Relaxed structures: P63/mmc BN(0001) on R-3m CdCl2(0001)

7 cells of BN(0001) on 3 of CdCl2(0001), with [5-4-10] along [10-10]; the film is strained by +0.5% and +0.5% in the plane and +0.5% along its normal. The learned potential PET-MAD placed the film on the substrate, for up to three pairs of terminations. DFT then relaxed up to 6 Å on each side of the interface, with the rest of the substrate held and the rest of the film rigid, and the same atoms of each slab alone.

The interface (42 B, 12 Cd, 24 Cl and 42 N atoms), relaxed in r2SCAN+rVV10:
120
Lattice="0 6.6513 0 -5.7602 -3.3256 0 0 0 53.76" pbc="T T F"
Cl -3.843 -2.219 6.755
Cl -1.923 1.106 6.755
Cl -0.003 4.432 6.755
Cd -3.842 -0.001 8.198
Cd -0.002 -0.001 8.198
Cd -1.922 3.325 8.198
Cl -1.923 -1.109 9.634
Cl -3.843 2.217 9.634
Cl -0.003 2.217 9.634
Cl -3.84 0 12.596
Cl 0 0 12.596
Cl -1.92 3.326 12.596
Cd -1.92 -1.109 14.035
Cd -3.84 2.217 14.035
Cd 0 2.217 14.035
Cl -3.84 -2.217 15.475
Cl -1.92 1.109 15.475
Cl 0 4.434 15.475
Cl -1.92 -1.109 18.388
Cl -3.84 2.217 18.388
Cl 0 2.217 18.388
Cd -3.84 -2.217 19.827
Cd -1.92 1.109 19.827
Cd 0 4.434 19.827
Cl -3.84 0 21.267
Cl 0 0 21.267
Cl -1.92 3.326 21.267
Cl -3.842 -2.202 24.204
Cl -1.921 1.129 24.205
Cl -0.006 4.453 24.206
Cd -3.843 0.019 25.631
Cd -0.003 0.019 25.641
Cd -1.923 3.344 25.634
Cl -1.927 -1.091 27.069
Cl -3.843 2.234 27.068
Cl 0 2.24 27.069
N -3.647 -1.264 30.365
B -5.018 -0.788 30.373
B -2.549 -0.314 30.377
B -0.08 0.162 30.39
N -5.292 0.638 30.364
N -2.823 1.111 30.369
B -4.194 1.588 30.371
N -0.355 1.587 30.391
B -1.726 2.062 30.373
N -4.469 3.013 30.383
N -2 3.488 30.357
B -3.372 3.962 30.368
B -0.903 4.439 30.37
N -1.177 5.863 30.389
B -3.655 -1.257 33.652
N -5.027 -0.782 33.653
N -2.558 -0.307 33.653
N -0.089 0.168 33.654
B -5.301 0.643 33.653
B -2.832 1.118 33.652
N -4.204 1.593 33.653
B -0.364 1.593 33.653
N -1.735 2.069 33.653
B -4.478 3.019 33.653
B -2.009 3.494 33.653
N -3.381 3.969 33.653
N -0.912 4.444 33.653
B -1.187 5.87 33.653
N -3.657 -1.25 36.95
B -5.028 -0.775 36.95
B -2.559 -0.3 36.95
B -0.091 0.175 36.95
N -5.302 0.65 36.95
N -2.834 1.125 36.95
B -4.205 1.6 36.95
N -0.365 1.6 36.95
B -1.737 2.075 36.95
N -4.479 3.026 36.95
N -2.011 3.501 36.95
B -3.382 3.976 36.95
B -0.914 4.451 36.95
N -1.188 5.876 36.95
B -3.657 -1.25 40.202
N -5.028 -0.775 40.202
N -2.559 -0.3 40.202
N -0.091 0.175 40.202
B -5.302 0.65 40.202
B -2.834 1.125 40.202
N -4.205 1.6 40.202
B -0.365 1.6 40.202
N -1.737 2.075 40.202
B -4.479 3.026 40.202
B -2.011 3.501 40.202
N -3.382 3.976 40.202
N -0.914 4.451 40.202
B -1.188 5.876 40.202
N -3.654 -1.252 43.57
B -5.026 -0.777 43.569
B -2.557 -0.302 43.569
B -0.089 0.173 43.569
N -5.3 0.649 43.57
N -2.831 1.124 43.57
B -4.203 1.598 43.569
N -0.363 1.599 43.57
B -1.734 2.073 43.569
N -4.477 3.024 43.57
N -2.009 3.499 43.57
B -3.38 3.974 43.569
B -0.911 4.449 43.569
N -1.186 5.875 43.57
B -3.657 -1.266 46.925
N -5.028 -0.791 46.923
N -2.559 -0.316 46.923
N -0.091 0.16 46.923
B -5.303 0.634 46.925
B -2.834 1.11 46.925
N -4.205 1.585 46.923
B -0.365 1.585 46.925
N -1.736 2.06 46.923
B -4.48 3.01 46.925
B -2.011 3.485 46.925
N -3.382 3.96 46.923
N -0.914 4.435 46.923
B -1.188 5.86 46.925

The strained slab of P63/mmc BN(0001) alone (42 B and 42 N atoms), relaxed in r2SCAN+rVV10:
84
Lattice="0 6.6513 0 -5.7602 -3.3256 0 0 0 30.24" pbc="T T F"
N -3.647 -1.237 6.774
B -5.018 -0.762 6.776
B -2.549 -0.287 6.775
B -0.08 0.188 6.775
N -5.292 0.663 6.774
N -2.823 1.138 6.774
B -4.195 1.613 6.775
N -0.355 1.613 6.774
B -1.726 2.088 6.775
N -4.469 3.039 6.774
N -2.001 3.514 6.774
B -3.372 3.989 6.775
B -0.903 4.464 6.775
N -1.178 5.889 6.774
B -3.662 -1.248 10.118
N -5.034 -0.773 10.118
N -2.565 -0.298 10.118
N -0.096 0.177 10.118
B -5.307 0.652 10.118
B -2.839 1.127 10.117
N -4.21 1.603 10.118
B -0.37 1.602 10.118
N -1.742 2.077 10.118
B -4.484 3.028 10.118
B -2.016 3.503 10.119
N -3.387 3.978 10.118
N -0.919 4.453 10.118
B -1.193 5.878 10.118
N -3.659 -1.241 13.49
B -5.03 -0.766 13.49
B -2.562 -0.291 13.49
B -0.093 0.184 13.49
N -5.305 0.659 13.49
N -2.836 1.134 13.49
B -4.208 1.609 13.49
N -0.367 1.609 13.49
B -1.739 2.084 13.49
N -4.482 3.035 13.49
N -2.013 3.51 13.49
B -3.385 3.985 13.49
B -0.916 4.46 13.49
N -1.19 5.885 13.49
B -3.659 -1.241 16.743
N -5.03 -0.766 16.743
N -2.562 -0.291 16.743
N -0.093 0.184 16.743
B -5.305 0.659 16.743
B -2.836 1.134 16.743
N -4.208 1.609 16.743
B -0.367 1.609 16.743
N -1.739 2.084 16.743
B -4.482 3.035 16.743
B -2.013 3.51 16.743
N -3.385 3.985 16.743
N -0.916 4.46 16.743
B -1.19 5.885 16.743
N -3.657 -1.243 20.111
B -5.028 -0.768 20.11
B -2.56 -0.293 20.11
B -0.091 0.182 20.11
N -5.303 0.658 20.111
N -2.834 1.133 20.111
B -4.205 1.607 20.11
N -0.365 1.608 20.111
B -1.737 2.083 20.11
N -4.48 3.033 20.111
N -2.011 3.508 20.111
B -3.382 3.983 20.11
B -0.914 4.458 20.11
N -1.188 5.884 20.111
B -3.659 -1.257 23.466
N -5.03 -0.782 23.464
N -2.562 -0.306 23.464
N -0.093 0.169 23.464
B -5.305 0.643 23.466
B -2.836 1.119 23.466
N -4.208 1.594 23.464
B -0.368 1.594 23.466
N -1.739 2.069 23.464
B -4.482 3.019 23.466
B -2.013 3.494 23.466
N -3.385 3.969 23.464
N -0.916 4.444 23.464
B -1.191 5.869 23.466
